Relaxed point defects in Y2ScN3 (P-3m1)

Each is one defect in a periodic cell, named by the atoms that it adds and removes. Nearby atoms may have rearranged, and its site needn't be the most stable one. Unless it was free, the lattice is the bulk crystal's, which may come from another functional.

One N vacancy (N26Sc9Y18, charge +3), loosely relaxed in r2SCAN:
53
Lattice="5.0595 -2.9211 -8.2559 0 5.8422 -8.2559 5.0595 2.9211 8.2559" pbc="T T T"
N 5.066 2.949 -12.365
Y 3.276 3.834 -11.051
Y 6.856 3.831 -11.056
Y 5.06 0.967 -10.952
N 5.062 -0.975 -9.53
N 3.403 1.973 -9.529
N 6.713 1.976 -9.523
N 1.729 4.877 -9.532
N 8.392 4.88 -9.521
Sc 1.706 2.928 -8.262
Sc 5.061 2.701 -8.172
N 5.063 0.97 -6.997
N 3.401 3.911 -7.032
N 6.727 3.902 -7.009
Y 3.342 1.949 -5.552
Y 6.781 1.953 -5.561
Y 1.674 4.83 -5.557
Y 8.446 4.834 -5.557
Y 5.064 4.865 -5.647
Y 5.06 -0.976 -5.535
N 3.396 -0.013 -4.12
N 6.722 -0.02 -4.103
N 1.704 2.927 -4.138
N 5.06 2.896 -4.102
N 8.424 2.923 -4.134
N 3.355 5.851 -4.105
N 6.768 5.853 -4.102
Y 5.061 1.089 -2.797
Y 1.68 0.976 -2.688
Y 8.438 0.975 -2.696
Y 3.38 3.897 -2.687
Y 6.747 3.893 -2.69
Y 5.06 6.808 -2.688
N 3.383 1.904 -1.273
N 6.736 1.907 -1.269
N 5.055 4.868 -1.277
Sc 1.689 2.917 -0.003
Sc 5.062 2.904 -0.007
Sc 8.43 2.923 -0.002
Sc 3.369 5.843 -0.018
Sc 5.061 8.761 -0.004
Sc 3.183 0.107 0.085
Sc 6.936 0.111 0.08
N 5.06 0.941 1.231
N 1.689 0.971 1.26
N 8.437 0.97 1.259
N 3.363 3.885 1.281
N 6.765 3.884 1.273
N 5.061 6.83 1.276
Y 3.401 1.973 2.696
Y 6.728 1.972 2.702
Y 5.064 4.868 2.681
N 5.061 2.905 4.119

One N vacancy (N26Sc9Y18, charge +1), loosely relaxed in r2SCAN:
53
Lattice="5.0595 -2.9211 -8.2559 0 5.8422 -8.2559 5.0595 2.9211 8.2559" pbc="T T T"
N 5.066 2.931 -12.38
Y 5.066 0.966 -10.955
Y 3.327 3.859 -10.991
Y 6.804 3.863 -11.007
N 5.06 -0.975 -9.531
N 3.381 1.948 -9.53
N 6.737 1.949 -9.534
N 1.691 4.869 -9.53
N 8.426 4.876 -9.533
Sc 1.691 2.925 -8.261
Sc 8.427 2.921 -8.264
Sc 5.055 2.799 -8.216
N 5.067 0.981 -6.991
N 3.385 3.902 -7.003
N 6.746 3.889 -6.982
Y 6.763 1.948 -5.563
Y 1.68 4.851 -5.555
Y 5.066 4.865 -5.618
Y 8.438 4.854 -5.562
Y 5.058 -0.975 -5.537
Y 3.362 1.945 -5.55
N 3.383 -0.005 -4.131
N 6.736 -0.011 -4.12
N 1.692 2.921 -4.138
N 5.055 2.906 -4.121
N 8.431 2.92 -4.13
N 3.362 5.846 -4.115
N 6.758 5.851 -4.124
Y 1.689 0.972 -2.694
Y 5.069 1.031 -2.741
Y 8.444 0.973 -2.702
Y 3.379 3.894 -2.703
Y 6.747 3.893 -2.7
Y 5.063 6.81 -2.701
N 3.373 1.941 -1.274
N 6.749 1.934 -1.273
N 5.059 4.866 -1.283
Sc 3.273 0.054 0.05
Sc 6.851 0.068 0.034
Sc 1.691 2.918 -0.005
Sc 5.056 2.915 -0.007
Sc 8.427 2.926 -0.006
Sc 5.062 8.757 -0.006
N 1.7 0.967 1.259
N 5.057 0.962 1.26
N 8.427 0.962 1.268
N 3.373 3.889 1.278
N 6.754 3.891 1.274
N 5.063 6.818 1.277
Y 3.386 1.959 2.697
Y 6.742 1.955 2.704
Y 5.063 4.866 2.688
N 5.061 2.915 4.121

One N vacancy (N26Sc9Y18, charge +2, atomic moments summing to 0.5 μB), loosely relaxed in r2SCAN:
53
Lattice="5.0595 -2.9211 -8.2559 0 5.8422 -8.2559 5.0595 2.9211 8.2559" pbc="T T T"
N 5.066 2.935 -12.375
Y 5.062 0.965 -10.95
Y 3.311 3.852 -11.014
Y 6.82 3.853 -11.026
N 5.061 -0.975 -9.529
N 3.39 1.958 -9.53
N 6.726 1.96 -9.527
N 1.705 4.874 -9.531
N 8.412 4.878 -9.526
Sc 1.696 2.925 -8.258
Sc 8.427 2.922 -8.265
Sc 5.057 2.751 -8.198
N 5.065 0.981 -6.996
N 3.394 3.907 -7.017
N 6.736 3.897 -6.996
Y 3.353 1.95 -5.551
Y 6.772 1.953 -5.563
Y 1.679 4.84 -5.556
Y 8.44 4.843 -5.562
Y 5.065 4.865 -5.627
Y 5.06 -0.975 -5.537
N 3.386 -0.007 -4.128
N 6.734 -0.013 -4.114
N 1.695 2.923 -4.138
N 5.056 2.896 -4.111
N 8.429 2.922 -4.132
N 3.353 5.85 -4.108
N 6.767 5.855 -4.113
Y 5.065 1.048 -2.763
Y 1.684 0.974 -2.689
Y 8.443 0.975 -2.697
Y 3.382 3.897 -2.698
Y 6.745 3.894 -2.697
Y 5.062 6.806 -2.699
N 3.377 1.925 -1.273
N 6.744 1.924 -1.271
N 5.058 4.868 -1.278
Sc 1.69 2.919 -0.004
Sc 5.06 2.909 -0.005
Sc 8.428 2.924 -0.004
Sc 5.062 8.758 -0.004
Sc 3.23 0.079 0.064
Sc 6.895 0.088 0.054
N 5.057 0.951 1.246
N 1.699 0.967 1.255
N 8.428 0.965 1.263
N 3.367 3.886 1.279
N 6.759 3.887 1.273
N 5.064 6.824 1.276
Y 3.395 1.964 2.696
Y 6.733 1.96 2.703
Y 5.062 4.867 2.681
N 5.061 2.913 4.119

One Y vacancy (N27Sc9Y17, charge -3), loosely relaxed in r2SCAN:
53
Lattice="5.0595 -2.9211 -8.2559 0 5.8422 -8.2559 5.0595 2.9211 8.2559" pbc="T T T"
N 5.062 2.782 -12.286
Y 5.061 0.973 -10.952
Y 3.416 3.921 -11.023
Y 6.709 3.916 -11.003
N 6.772 1.963 -9.554
N 5.059 4.871 -9.596
N 5.055 -0.974 -9.456
N 3.344 1.955 -9.543
N 1.686 4.837 -9.546
N 8.433 4.837 -9.547
Sc 1.722 2.94 -8.273
Sc 5.058 2.904 -8.26
Sc 8.398 2.94 -8.269
Sc 5.061 -2.857 -8.193
Sc 3.423 -0.033 -8.203
Sc 6.685 -0.041 -8.186
N 5.063 1.097 -7.099
N 3.372 3.89 -6.988
N 6.754 3.888 -6.98
Y 3.412 1.871 -5.56
Y 6.71 1.874 -5.557
Y 1.643 4.937 -5.557
Y 5.055 4.868 -5.575
Y 8.476 4.931 -5.558
N 5.061 2.914 -4.152
N 3.371 5.843 -4.152
N 1.689 2.919 -4.128
N 8.43 2.919 -4.131
N 6.752 5.844 -4.148
N 3.255 0.066 -4.032
N 6.867 0.066 -4.034
Y 5.058 0.926 -2.764
Y 1.686 0.971 -2.693
Y 8.43 0.968 -2.694
Y 3.361 3.886 -2.686
Y 6.757 3.884 -2.691
Y 5.059 6.832 -2.687
N 3.401 1.961 -1.295
N 6.724 1.963 -1.288
N 5.059 4.868 -1.285
Sc 3.361 0.004 -0.004
Sc 6.759 0.011 0
Sc 5.056 2.881 -0.013
N 1.793 0.911 1.16
N 8.324 0.907 1.163
N 5.061 0.976 1.271
N 3.362 3.884 1.294
N 6.759 3.888 1.3
N 5.059 6.83 1.294
Y 3.29 1.949 2.701
Y 6.827 1.952 2.694
Y 5.063 4.867 2.692
N 5.059 2.919 4.126

One Sc vacancy (N27Sc8Y18, charge -2, atomic moments summing to 0.8 μB), loosely relaxed in r2SCAN:
53
Lattice="5.0595 -2.9211 -8.2559 0 5.8422 -8.2559 5.0595 2.9211 8.2559" pbc="T T T"
N 5.059 2.915 -12.481
Y 5.064 0.983 -10.984
Y 3.387 3.884 -10.982
Y 6.739 3.88 -10.981
N 5.057 -0.807 -9.608
N 3.383 1.942 -9.551
N 6.738 1.944 -9.55
N 1.833 4.78 -9.621
N 8.282 4.782 -9.61
N 5.068 4.861 -9.548
Sc 5.06 2.918 -8.277
Sc 1.683 2.951 -8.271
Sc 3.346 5.836 -8.264
N 5.063 0.969 -6.992
N 3.375 3.891 -6.997
N 6.747 3.89 -6.99
Y 5.054 -1.014 -5.666
Y 8.459 4.896 -5.669
Y 3.359 1.936 -5.553
Y 6.755 1.939 -5.552
Y 1.667 4.882 -5.648
Y 5.062 4.885 -5.554
N 3.383 0.011 -4.134
N 6.741 0.011 -4.132
N 1.702 2.923 -4.138
N 5.06 2.919 -4.133
N 8.417 2.914 -4.13
N 3.379 5.825 -4.136
N 6.736 5.825 -4.133
Y 5.058 0.952 -2.715
Y 3.364 3.898 -2.715
Y 6.762 3.901 -2.714
Y 1.662 0.941 -2.599
Y 8.452 0.954 -2.62
Y 5.067 6.85 -2.603
N 3.372 1.947 -1.277
N 6.744 1.945 -1.27
N 5.057 4.867 -1.276
Sc 6.773 0 -0.004
Sc 1.681 2.9 0
Sc 5.062 2.919 0.01
Sc 8.439 2.886 0.003
Sc 3.381 5.858 -0.012
N 5.053 0.976 1.28
N 1.839 1.054 1.343
N 3.381 3.893 1.283
N 6.738 3.895 1.284
N 5.062 6.643 1.339
N 8.287 1.056 1.353
Y 3.381 1.956 2.714
Y 6.733 1.952 2.714
Y 5.056 4.854 2.716
N 5.061 2.921 4.214

One interstitial N atom (N28Sc9Y18, charge +1, atomic moments summing to 1.5 μB), loosely relaxed in r2SCAN:
55
Lattice="5.0595 -2.9211 -8.2559 0 5.8422 -8.2559 5.0595 2.9211 8.2559" pbc="T T T"
N 5.034 2.937 -12.387
Y 5.026 0.989 -10.957
Y 3.363 3.88 -10.952
Y 6.704 3.903 -10.958
N 1.599 4.847 -9.581
N 5.016 -0.95 -9.549
N 3.342 1.95 -9.533
N 6.709 1.97 -9.542
N 5.021 4.858 -9.541
N 8.395 4.883 -9.536
Sc 6.703 0.017 -8.284
Sc 5.032 2.944 -8.271
Sc 8.395 2.928 -8.252
Sc 3.087 5.696 -8.348
Sc 6.86 5.803 -8.298
N 5.036 0.994 -6.987
N 3.318 3.914 -7.007
N 6.731 3.911 -6.995
Y 5.06 -0.952 -5.569
Y 3.365 1.99 -5.567
Y 6.715 1.966 -5.568
Y 1.633 4.879 -5.564
Y 8.415 4.882 -5.56
Y 5.034 4.844 -5.531
N 1.653 2.942 -4.152
N 3.354 5.869 -4.171
N 3.399 0.049 -4.088
N 6.736 0.012 -4.147
N 8.401 2.933 -4.133
N 5.042 2.962 -4.149
N 6.735 5.857 -4.104
Y 1.643 1.025 -2.698
Y 8.403 1.006 -2.708
Y 3.32 3.913 -2.708
Y 6.73 3.905 -2.714
Y 5.023 6.827 -2.717
Y 5.02 0.99 -2.645
N 3.283 2.011 -1.367
N 6.715 1.958 -1.263
N 5.027 4.869 -1.271
Sc 10.056 0.029 0.007
Sc 8.411 2.947 -0.007
Sc 5.025 3.049 -0.046
Sc 6.687 5.812 -0.002
N 4.431 1.027 0.899
N 1.592 0.96 1.242
N 8.455 0.979 1.269
N 3.356 3.904 1.263
N 6.72 3.924 1.274
N 5.018 6.812 1.267
N 5.564 0.982 1.489
Y 3.299 1.995 2.74
Y 5.031 4.885 2.692
Y 6.883 2.05 2.835
N 5.036 2.93 4.113

One interstitial N atom (N28Sc9Y18, charge +3), loosely relaxed in r2SCAN:
55
Lattice="5.0595 -2.9211 -8.2559 0 5.8422 -8.2559 5.0595 2.9211 8.2559" pbc="T T T"
N 5.076 2.907 -12.399
Y 5.104 0.972 -10.951
Y 6.77 3.85 -10.954
Y 3.41 3.871 -10.97
N 1.789 4.809 -9.563
N 5.1 -0.975 -9.502
N 3.4 1.927 -9.507
N 6.767 1.931 -9.502
N 5.09 4.85 -9.509
N 8.447 4.827 -9.512
Sc 3.397 0.173 -8.305
Sc 0.357 5.634 -8.335
Sc 6.608 5.734 -8.308
Sc 1.745 2.864 -8.235
Sc 5.099 2.895 -8.228
Sc 3.456 5.816 -8.241
N 5.071 0.937 -6.962
N 3.421 3.869 -6.966
N 6.785 3.903 -6.97
Y 5.15 -0.948 -5.482
Y 3.398 1.939 -5.534
Y 6.761 1.941 -5.537
Y 1.742 4.832 -5.52
Y 5.084 4.843 -5.53
Y 8.448 4.77 -5.477
N 3.393 -0.025 -4.124
N 6.743 -0.025 -4.125
N 1.704 2.892 -4.093
N 5.086 2.902 -4.102
N 8.456 2.931 -4.125
N 3.408 5.838 -4.097
N 6.777 5.841 -4.129
Y 1.733 0.984 -2.673
Y 5.089 0.981 -2.681
Y 3.398 3.881 -2.667
Y 6.754 3.864 -2.687
Y 5.068 6.768 -2.667
Y 8.456 0.957 -2.622
N 3.402 1.927 -1.259
N 5.095 4.848 -1.258
N 6.771 1.935 -1.243
Sc 1.72 2.911 0.023
Sc 5.079 2.906 0.029
Sc 3.397 5.814 0.021
N 8.866 0.711 0.759
N 1.724 0.917 1.281
N 5.078 0.946 1.296
N 3.395 3.882 1.3
N 6.78 3.89 1.29
N 5.122 6.811 1.283
N 8.059 1.193 1.459
Y 3.371 1.939 2.726
Y 5.068 4.869 2.725
Y 6.605 2.029 2.884
N 5.03 2.937 4.195

One interstitial N atom (N28Sc9Y18, charge -1), loosely relaxed in r2SCAN:
55
Lattice="5.0595 -2.9211 -8.2559 0 5.8422 -8.2559 5.0595 2.9211 8.2559" pbc="T T T"
N 5.51 2.65 -12.795
N 4.606 3.192 -11.975
Y 5.056 1.039 -10.993
Y 6.684 3.863 -10.999
Y 3.2 3.994 -10.779
N 6.736 1.957 -9.591
N 5.033 -0.941 -9.536
N 3.316 1.92 -9.462
N 1.571 4.929 -9.477
N 5.056 4.927 -9.459
N 8.392 4.878 -9.537
Sc 3.389 0.013 -8.267
Sc 6.748 5.825 -8.268
Sc 6.731 -0.014 -8.249
Sc 5.054 2.928 -8.243
Sc 8.432 2.935 -8.243
N 5.087 0.938 -6.978
N 3.487 3.832 -7.035
N 6.785 3.882 -6.978
Y 1.86 4.768 -5.732
Y 6.756 1.939 -5.57
Y 5.065 -1.041 -5.517
Y 3.399 1.903 -5.55
Y 5.11 4.869 -5.548
Y 8.492 4.898 -5.516
N 1.74 2.862 -4.158
N 3.452 5.823 -4.156
N 6.736 -0.024 -4.129
N 3.319 0.058 -4.1
N 5.089 2.904 -4.131
N 8.445 2.944 -4.127
N 6.667 5.857 -4.1
Y 1.662 1.015 -2.708
Y 5.053 0.967 -2.698
Y 8.422 0.981 -2.686
Y 3.367 3.895 -2.711
Y 6.746 3.9 -2.697
Y 5.011 6.815 -2.71
N 6.744 1.944 -1.278
N 3.392 1.956 -1.285
N 5.058 4.847 -1.285
Sc 3.422 0.076 0.004
Sc 5.059 2.92 -0.001
Sc 6.697 5.765 -0.002
Sc 5.065 8.755 -0.014
N 1.743 1 1.201
N 5.065 6.755 1.202
N 5.061 0.995 1.284
N 8.444 0.965 1.334
N 3.374 3.895 1.278
N 6.728 3.882 1.284
Y 3.372 1.939 2.696
Y 6.752 1.942 2.714
Y 5.065 4.873 2.695
N 5.03 2.938 4.13

One interstitial N atom (N28Sc9Y18, charge -3), loosely relaxed in r2SCAN:
55
Lattice="5.0595 -2.9211 -8.2559 0 5.8422 -8.2559 5.0595 2.9211 8.2559" pbc="T T T"
N 5.046 2.924 -14.567
N 5.061 2.918 -12.065
Y 5.059 0.98 -10.908
Y 3.375 3.891 -10.919
Y 6.739 3.888 -10.905
N 5.059 -0.977 -9.528
N 3.352 1.932 -9.527
N 6.769 1.933 -9.531
N 1.688 4.863 -9.527
N 5.062 4.893 -9.533
N 8.436 4.867 -9.524
Sc 0.019 5.837 -8.257
Sc 5.056 2.92 -8.235
N 5.066 0.998 -6.982
N 3.397 3.881 -6.98
N 6.727 3.874 -6.979
Y 5.054 -0.979 -5.561
Y 3.366 1.944 -5.563
Y 6.747 1.944 -5.561
Y 1.673 4.871 -5.558
Y 5.057 4.877 -5.565
Y 8.432 4.87 -5.56
N 5.061 2.922 -4.163
N 3.358 0.005 -4.12
N 6.765 0.008 -4.122
N 1.689 2.9 -4.122
N 8.431 2.896 -4.117
N 3.39 5.847 -4.125
N 6.731 5.848 -4.119
Y 1.678 0.972 -2.683
Y 5.056 0.968 -2.704
Y 8.432 0.969 -2.69
Y 3.363 3.9 -2.7
Y 6.749 3.898 -2.704
Y 5.053 6.821 -2.688
N 3.417 1.975 -1.335
N 6.704 1.968 -1.331
N 5.056 4.818 -1.333
Sc 3.385 0.036 0.011
Sc 6.734 0.055 0.012
Sc 1.728 2.908 0.016
Sc 5.054 2.924 -0.03
Sc 8.378 2.902 0.011
Sc 3.406 5.809 0.017
Sc 6.716 5.807 0.013
N 1.997 1.142 1.147
N 8.114 1.158 1.159
N 5.069 6.46 1.153
N 5.057 0.976 1.281
N 3.377 3.888 1.283
N 6.743 3.891 1.285
Y 3.385 1.952 2.693
Y 6.725 1.954 2.693
Y 5.057 4.854 2.69
N 5.062 2.92 4.183

One interstitial N atom (N28Sc9Y18, charge +2, atomic moments summing to 0.7 μB), loosely relaxed in r2SCAN:
55
Lattice="5.0595 -2.9211 -8.2559 0 5.8422 -8.2559 5.0595 2.9211 8.2559" pbc="T T T"
N 5.086 2.913 -12.398
Y 3.406 3.868 -10.959
Y 5.097 0.958 -10.949
Y 6.776 3.86 -10.946
N 5.135 -0.97 -9.55
N 1.785 4.812 -9.558
N 3.404 1.91 -9.502
N 6.765 1.936 -9.512
N 8.464 4.828 -9.52
N 5.1 4.857 -9.506
Sc 3.372 0.113 -8.284
Sc 0.331 5.645 -8.333
Sc 6.628 5.757 -8.295
Sc 1.739 2.852 -8.228
Sc 5.092 2.889 -8.226
Sc 3.449 5.815 -8.241
N 5.073 0.929 -6.971
N 3.427 3.868 -6.968
N 6.788 3.902 -6.967
Y 5.136 -0.957 -5.487
Y 3.403 1.935 -5.54
Y 6.762 1.94 -5.539
Y 1.737 4.834 -5.537
Y 5.087 4.846 -5.533
Y 8.462 4.819 -5.51
N 3.387 -0.024 -4.119
N 6.746 -0.027 -4.128
N 1.717 2.901 -4.107
N 5.088 2.902 -4.104
N 8.452 2.939 -4.137
N 3.4 5.834 -4.103
N 6.761 5.834 -4.099
Y 1.733 0.994 -2.673
Y 5.09 0.976 -2.69
Y 3.401 3.879 -2.67
Y 6.763 3.866 -2.689
Y 5.069 6.761 -2.672
Y 8.463 0.964 -2.618
N 3.413 1.927 -1.263
N 5.09 4.843 -1.261
N 6.764 1.93 -1.241
Sc 1.707 2.907 0.009
Sc 5.073 2.915 0.03
Sc 3.395 5.813 0.013
N 8.865 0.699 0.798
N 1.732 0.926 1.277
N 5.075 0.947 1.295
N 3.394 3.883 1.301
N 6.768 3.905 1.292
N 5.136 6.783 1.276
N 8.058 1.196 1.536
Y 3.373 1.942 2.723
Y 5.068 4.879 2.719
Y 6.6 2.029 2.887
N 5.02 2.941 4.2

One interstitial N atom (N28Sc9Y18, charge -2, atomic moments summing to 0.8 μB), loosely relaxed in r2SCAN:
55
Lattice="5.0595 -2.9211 -8.2559 0 5.8422 -8.2559 5.0595 2.9211 8.2559" pbc="T T T"
N 4.8 3.047 -14.707
N 5.087 2.905 -12.129
Y 5.068 0.972 -10.912
Y 3.385 3.886 -10.916
Y 6.752 3.885 -10.912
N 1.708 4.855 -9.551
N 5.072 -0.985 -9.533
N 3.373 1.928 -9.525
N 6.775 1.932 -9.516
N 5.079 4.879 -9.525
N 8.45 4.864 -9.527
Sc 5.068 2.914 -8.234
N 5.065 0.996 -6.97
N 3.374 3.894 -6.971
N 6.727 3.876 -6.97
Y 6.743 1.943 -5.554
Y 3.351 1.966 -5.562
Y 1.583 4.922 -5.596
Y 5.028 4.873 -5.562
Y 5.055 -0.929 -5.535
Y 8.375 4.836 -5.526
N 3.375 0.01 -4.114
N 6.773 0.012 -4.115
N 1.685 2.922 -4.136
N 5.057 2.921 -4.148
N 8.434 2.887 -4.11
N 3.371 5.841 -4.139
N 6.733 5.834 -4.11
Y 1.693 0.973 -2.697
Y 5.062 0.972 -2.691
Y 8.43 0.972 -2.693
Y 3.36 3.902 -2.707
Y 6.746 3.89 -2.69
Y 5.06 6.808 -2.698
N 3.409 1.968 -1.317
N 6.719 1.959 -1.301
N 5.059 4.826 -1.314
Sc 3.384 0.025 0.015
Sc 6.73 0.019 0.012
Sc 1.748 2.9 0.015
Sc 5.074 2.913 -0.01
Sc 8.41 2.927 0.012
Sc 3.423 5.797 0.016
Sc 6.729 5.817 0.017
N 1.977 1.086 1.189
N 8.183 1.129 1.209
N 5.116 6.5 1.197
N 5.082 0.972 1.279
N 3.38 3.889 1.281
N 6.758 3.873 1.278
Y 3.387 1.949 2.699
Y 6.724 1.958 2.712
Y 5.063 4.851 2.699
N 5.074 2.91 4.177
Sc 5.093 2.909 8.156

One interstitial Sc atom (N27Sc10Y18, charge +3), loosely relaxed in r2SCAN:
55
Lattice="5.0595 -2.9211 -8.2559 0 5.8422 -8.2559 5.0595 2.9211 8.2559" pbc="T T T"
N 5.07 2.927 -12.418
Y 5.021 0.994 -11.033
Y 3.37 3.854 -11.037
Y 6.713 3.875 -10.874
N 3.367 1.946 -9.557
N 5.03 -0.927 -9.534
N 6.688 1.947 -9.534
N 1.707 4.816 -9.53
N 5.035 4.817 -9.531
N 8.426 4.867 -9.499
Sc 3.374 5.398 -8.361
Sc 3.371 0.021 -8.273
Sc 6.368 0.217 -8.347
Sc 1.698 2.913 -8.27
Sc 5.038 2.905 -8.273
Sc 8.432 2.948 -8.226
Sc 6.767 5.829 -8.225
Sc 10.101 5.83 -8.226
N 5.01 1 -7.005
N 3.372 3.839 -7.004
N 6.746 3.89 -6.98
Y 1.685 4.866 -5.552
Y 5.05 4.869 -5.553
Y 8.43 4.867 -5.603
Y 5.056 -0.969 -5.549
Y 3.368 1.947 -5.51
Y 6.738 1.942 -5.55
N 8.429 2.906 -4.161
N 6.733 5.846 -4.158
N 3.371 -0.011 -4.143
N 6.738 0.003 -4.063
N 1.676 2.924 -4.14
N 5.067 2.922 -4.141
N 3.372 5.831 -4.061
Y 6.778 3.914 -2.782
Y 1.684 0.973 -2.685
Y 5.055 0.972 -2.688
Y 3.369 3.894 -2.686
Y 8.433 1.007 -2.621
Y 5.088 6.799 -2.63
N 3.384 1.944 -1.388
N 6.776 1.989 -1.272
N 5.11 4.876 -1.272
Sc 5.437 3.144 -0.111
Sc 3.379 1.942 0.576
N 1.698 0.983 1.268
N 5.045 0.972 1.27
N 8.433 0.973 1.275
N 3.368 3.873 1.27
N 6.789 3.92 1.253
N 5.058 6.816 1.27
Y 6.736 1.948 2.699
Y 5.057 4.867 2.702
Y 3.359 1.951 3.105
N 5.066 2.925 4.196

N in place of one Y atom (N28Sc9Y17, charge +2), loosely relaxed in r2SCAN:
54
Lattice="5.0595 -2.9211 -8.2559 0 5.8422 -8.2559 5.0595 2.9211 8.2559" pbc="T T T"
N 5.063 2.837 -12.3
Y 5.054 0.977 -10.949
Y 3.376 3.811 -10.911
Y 6.733 3.804 -10.901
N 3.365 1.957 -9.574
N 6.756 1.951 -9.567
N 1.727 4.869 -9.609
N 5.069 4.883 -9.593
N 8.395 4.863 -9.592
N 5.056 -0.994 -9.537
Sc 5.047 2.918 -8.277
Sc 3.343 5.82 -8.28
Sc 6.764 5.825 -8.284
Sc 5.05 -2.863 -8.168
Sc 3.422 -0.003 -8.178
Sc 6.682 0.005 -8.177
N 5.069 1.096 -7.104
N 3.372 3.881 -6.996
N 6.748 3.891 -6.982
Y 6.717 2.025 -5.66
Y 3.4 2.017 -5.64
Y 5.057 4.886 -5.575
Y 8.457 4.949 -5.591
Y 1.655 4.952 -5.588
N 5.082 -0.645 -4.431
N 3.909 -0.238 -4.423
N 6.245 -0.224 -4.401
N 5.06 2.883 -4.151
N 3.35 5.874 -4.163
N 6.766 5.868 -4.163
N 1.716 2.853 -4.134
N 8.414 2.857 -4.126
Y 3.356 3.895 -2.711
Y 6.753 3.894 -2.717
Y 5.059 6.842 -2.727
Y 1.609 1.021 -2.596
Y 8.492 1.012 -2.613
Y 5.048 1.084 -2.538
N 3.386 1.937 -1.338
N 6.728 1.935 -1.332
N 5.057 4.868 -1.26
Sc 5.062 2.984 0.015
Sc 3.4 5.857 -0.017
Sc 6.722 5.853 -0.011
N 8.332 0.917 1.149
N 1.805 0.909 1.155
N 5.063 1.001 1.289
N 3.35 3.873 1.274
N 6.773 3.876 1.269
N 5.063 6.843 1.253
Y 3.367 1.897 2.588
Y 6.756 1.897 2.598
Y 5.057 4.864 2.727
N 5.063 2.934 4.134

N in place of one Y atom (N28Sc9Y17, charge -2, atomic moments summing to 1.4 μB), loosely relaxed in r2SCAN:
54
Lattice="5.0595 -2.9211 -8.2559 0 5.8422 -8.2559 5.0595 2.9211 8.2559" pbc="T T T"
N 5.089 2.742 -12.289
Y 5.081 0.958 -10.955
Y 3.434 3.837 -10.979
Y 6.737 3.899 -11.031
N 3.357 1.955 -9.577
N 6.797 1.954 -9.567
N 1.705 4.829 -9.565
N 8.452 4.818 -9.569
N 5.07 4.865 -9.631
N 5.081 -0.981 -9.471
Sc 1.718 2.936 -8.289
Sc 5.101 2.898 -8.281
Sc 8.418 2.928 -8.289
Sc 6.79 5.808 -8.277
Sc 5.072 -2.879 -8.189
Sc 3.446 -0.058 -8.209
Sc 6.707 -0.023 -8.181
N 5.091 1.109 -7.148
N 3.395 3.878 -6.998
N 6.77 3.882 -7.008
Y 3.429 1.941 -5.638
Y 6.736 1.866 -5.566
Y 1.655 4.928 -5.568
Y 5.081 4.858 -5.59
Y 8.501 4.921 -5.57
N 4.059 -0.429 -4.78
N 5.076 2.891 -4.174
N 8.451 2.913 -4.151
N 3.396 5.827 -4.175
N 6.782 5.848 -4.172
N 1.717 2.894 -4.136
N 3.192 0.114 -3.958
N 6.913 0.069 -4.03
Y 5.14 0.954 -2.718
Y 8.462 0.963 -2.7
Y 3.379 3.879 -2.708
Y 6.78 3.876 -2.707
Y 5.073 6.819 -2.713
Y 1.647 1.002 -2.621
N 3.426 1.952 -1.311
N 6.738 1.96 -1.317
N 5.085 4.855 -1.296
Sc 3.379 -0.001 -0.015
Sc 5.06 2.897 -0.032
N 8.329 0.881 1.104
N 1.814 0.9 1.151
N 5.081 0.965 1.26
N 3.387 3.872 1.276
N 6.791 3.874 1.29
N 5.088 6.822 1.272
Y 6.776 1.906 2.614
Y 3.303 1.943 2.688
Y 5.081 4.863 2.69
N 5.101 2.914 4.118

N in place of one Y atom (N28Sc9Y17, charge -4), loosely relaxed in r2SCAN:
54
Lattice="5.0595 -2.9211 -8.2559 0 5.8422 -8.2559 5.0595 2.9211 8.2559" pbc="T T T"
N 5.131 2.707 -12.316
Y 3.442 3.927 -11.073
Y 5.08 0.968 -10.956
Y 6.73 3.902 -11.049
N 5.069 4.865 -9.665
N 3.357 1.961 -9.577
N 6.816 1.967 -9.583
N 8.455 4.807 -9.582
N 1.682 4.814 -9.526
N 5.057 -0.969 -9.436
Sc 1.745 2.941 -8.302
Sc 5.077 2.9 -8.285
Sc 8.41 2.931 -8.293
Sc 3.38 5.829 -8.268
Sc 5.073 -2.877 -8.192
Sc 3.475 -0.047 -8.185
Sc 6.721 -0.044 -8.19
N 5.123 1.118 -7.191
N 3.417 3.875 -7.014
N 6.775 3.875 -7.009
Y 3.431 1.829 -5.556
Y 6.721 1.841 -5.568
Y 1.667 4.903 -5.559
Y 5.088 4.854 -5.601
Y 8.513 4.932 -5.578
N 4.005 -0.35 -4.735
N 5.079 2.897 -4.174
N 3.417 5.815 -4.179
N 6.787 5.839 -4.175
N 6.973 0.047 -4.054
N 1.687 2.931 -4.128
N 8.443 2.918 -4.144
N 3.061 0.177 -3.863
Y 5.059 0.896 -2.823
Y 8.446 0.965 -2.701
Y 3.379 3.871 -2.699
Y 6.78 3.873 -2.707
Y 5.083 6.819 -2.708
Y 1.632 1.006 -2.627
N 3.419 1.977 -1.269
N 6.718 1.953 -1.32
N 5.089 4.855 -1.307
Sc 6.779 -0.002 -0.027
Sc 5.074 2.855 -0.037
N 8.342 0.846 1.07
N 1.826 0.898 1.147
N 5.101 0.953 1.243
N 3.383 3.88 1.286
N 6.789 3.875 1.303
N 5.083 6.809 1.283
Y 3.335 1.943 2.701
Y 6.887 1.961 2.694
Y 5.081 4.855 2.684
N 5.052 2.921 4.132
